Relaxed structures from a DFT study of these cases:
- a 2-atom W cluster on Si0.5Ge0.5(100)-(2×1), with one H on each dimer atom
- a single W adatom on Si0.5Ge0.5(100)-(2×1), with one H on each dimer atom
- a 3-atom W cluster on Si0.5Ge0.5(100)-(2×1), with one H on each dimer atom

They can include metastable forms and reference structures, such as a clean host or a free molecule. Learned potentials proposed many of the starting structures, and made any amorphous part.

A slab (Ge28H24Si28W3), relaxed in PBEsol with the first 32 atoms held:
83
Lattice="11.0667 0 0 0 11.0667 0 0 0 29.1" pbc="T T F"
H 3.598 0.842 2.015
H 9.121 0.841 2.006
H 4.704 1.916 2.021
H 10.257 1.954 2.036
H 0.807 3.582 2.037
H 6.372 3.599 2.017
H 1.93 4.685 2.029
H 7.483 4.721 2.046
H 9.133 6.326 2.044
H 3.584 6.371 2
H 4.724 7.488 2.036
H 10.237 7.505 2.044
H 0.831 9.102 2.049
H 6.342 9.119 2.042
H 1.928 10.234 2.017
H 7.467 10.225 2.018
Ge 2.767 0 2.959
Ge 8.3 0 2.959
Si 0 2.767 2.959
Ge 5.533 2.767 2.959
Ge 2.767 5.533 2.959
Si 8.3 5.533 2.959
Si 0 8.3 2.959
Si 5.533 8.3 2.959
Si 1.383 1.383 4.343
Ge 6.917 1.383 4.343
Si 4.15 4.15 4.343
Ge 9.683 4.15 4.343
Si 1.383 6.917 4.343
Si 6.917 6.917 4.343
Ge 4.15 9.683 4.343
Ge 9.683 9.683 4.343
Si 5.523 0.016 5.707
Si 2.72 2.815 5.68
Si 0.061 5.507 5.706
Ge 5.562 5.489 5.714
Ge 2.723 8.298 5.748
Si 8.285 8.282 5.676
Ge 0.002 0.041 5.762
Ge 8.327 2.746 5.799
Ge 4.119 1.423 7.018
Ge 9.698 6.905 6.999
Si 6.955 4.16 7.113
Ge 4.118 6.848 7.147
Si 1.388 9.728 7.099
Ge 6.919 9.688 7.08
Si 9.74 1.417 7.217
Si 1.359 4.117 7.151
Si 2.735 0.065 8.387
Ge 5.55 2.776 8.441
Si 8.345 5.538 8.381
Si 5.503 8.293 8.425
Ge 11.034 8.351 8.413
Si 0.041 2.756 8.605
Ge 2.723 5.482 8.643
Ge 8.343 11.061 8.596
Si 3.99 9.637 9.64
Si 6.929 6.834 9.683
Si 1.433 1.296 9.87
Ge 9.636 4.217 9.874
Ge 6.843 1.367 10.013
Ge 4.275 4.14 10.02
Ge 1.322 7.04 9.963
Si 9.693 9.602 9.965
W 6.571 9.402 10.383
Si 4.891 0.323 11.029
Ge 3.285 2.19 11.14
Si 10.536 6.067 11.105
Si 0.482 10.576 11.093
Ge 7.751 3.37 11.209
Ge 8.748 7.735 11.193
Si 6.043 5.173 11.292
Ge 2.244 8.831 11.373
H 4.573 7.298 11.932
W 4.644 9.199 12.141
W 6.41 7.493 12.18
H 10.785 5.722 12.549
H 0.134 11.023 12.488
H 2.94 2.383 12.639
H 8.211 3.04 12.654
H 4.971 10.45 13.293
H 7.528 7.847 13.453
H 5.484 8.331 13.57

A slab (Ge28H24Si28W3), relaxed in rev-vdW-DF2 with the first 32 atoms held:
83
Lattice="11.0667 0 0 0 11.0667 0 0 0 29.1" pbc="T T F"
H 3.598 0.842 2.015
H 9.121 0.841 2.006
H 4.704 1.916 2.021
H 10.257 1.954 2.036
H 0.807 3.582 2.037
H 6.372 3.599 2.017
H 1.93 4.685 2.029
H 7.483 4.721 2.046
H 9.133 6.326 2.044
H 3.584 6.371 2
H 4.724 7.488 2.036
H 10.237 7.505 2.044
H 0.831 9.102 2.049
H 6.342 9.119 2.042
H 1.928 10.234 2.017
H 7.467 10.225 2.018
Ge 2.767 0 2.959
Ge 8.3 0 2.959
Si 0 2.767 2.959
Ge 5.533 2.767 2.959
Ge 2.767 5.533 2.959
Si 8.3 5.533 2.959
Si 0 8.3 2.959
Si 5.533 8.3 2.959
Si 1.383 1.383 4.343
Ge 6.917 1.383 4.343
Si 4.15 4.15 4.343
Ge 9.683 4.15 4.343
Si 1.383 6.917 4.343
Si 6.917 6.917 4.343
Ge 4.15 9.683 4.343
Ge 9.683 9.683 4.343
Si 5.522 0.014 5.725
Si 2.723 2.811 5.698
Si 0.061 5.511 5.727
Ge 5.56 5.494 5.738
Si 8.282 8.277 5.689
Ge 0.005 0.043 5.787
Ge 8.326 2.749 5.826
Ge 2.723 8.294 5.772
Ge 9.691 6.904 7.045
Ge 4.118 1.412 7.064
Si 1.384 9.721 7.142
Ge 6.912 9.677 7.109
Si 1.367 4.124 7.179
Si 6.948 4.16 7.159
Ge 4.149 6.881 7.205
Si 9.742 1.42 7.257
Si 8.332 5.536 8.447
Si 2.735 0.043 8.451
Ge 5.551 2.767 8.514
Si 5.53 8.314 8.548
Ge 11.028 8.351 8.485
Si 0.05 2.761 8.643
Ge 8.339 11.05 8.636
Ge 2.733 5.497 8.691
Si 6.925 6.822 9.797
Si 3.989 9.637 9.762
Si 1.426 1.293 9.928
Ge 9.642 4.212 9.946
Si 9.68 9.608 10.05
Ge 6.85 1.345 10.108
Ge 4.269 4.147 10.103
Ge 1.333 7.045 10.055
W 6.584 9.417 10.572
Si 4.882 0.333 11.174
Ge 3.252 2.207 11.245
Si 10.561 6.044 11.211
Si 0.444 10.614 11.192
Ge 7.777 3.34 11.326
Ge 8.76 7.737 11.336
Si 6.038 5.147 11.424
Ge 2.21 8.84 11.535
H 4.564 7.294 12.016
W 6.405 7.464 12.329
W 4.638 9.191 12.298
H 0.077 0.035 12.566
H 10.82 5.677 12.646
H 2.871 2.41 12.74
H 8.266 3.006 12.767
H 4.929 10.369 13.536
H 7.48 7.761 13.658
H 5.395 8.222 13.721
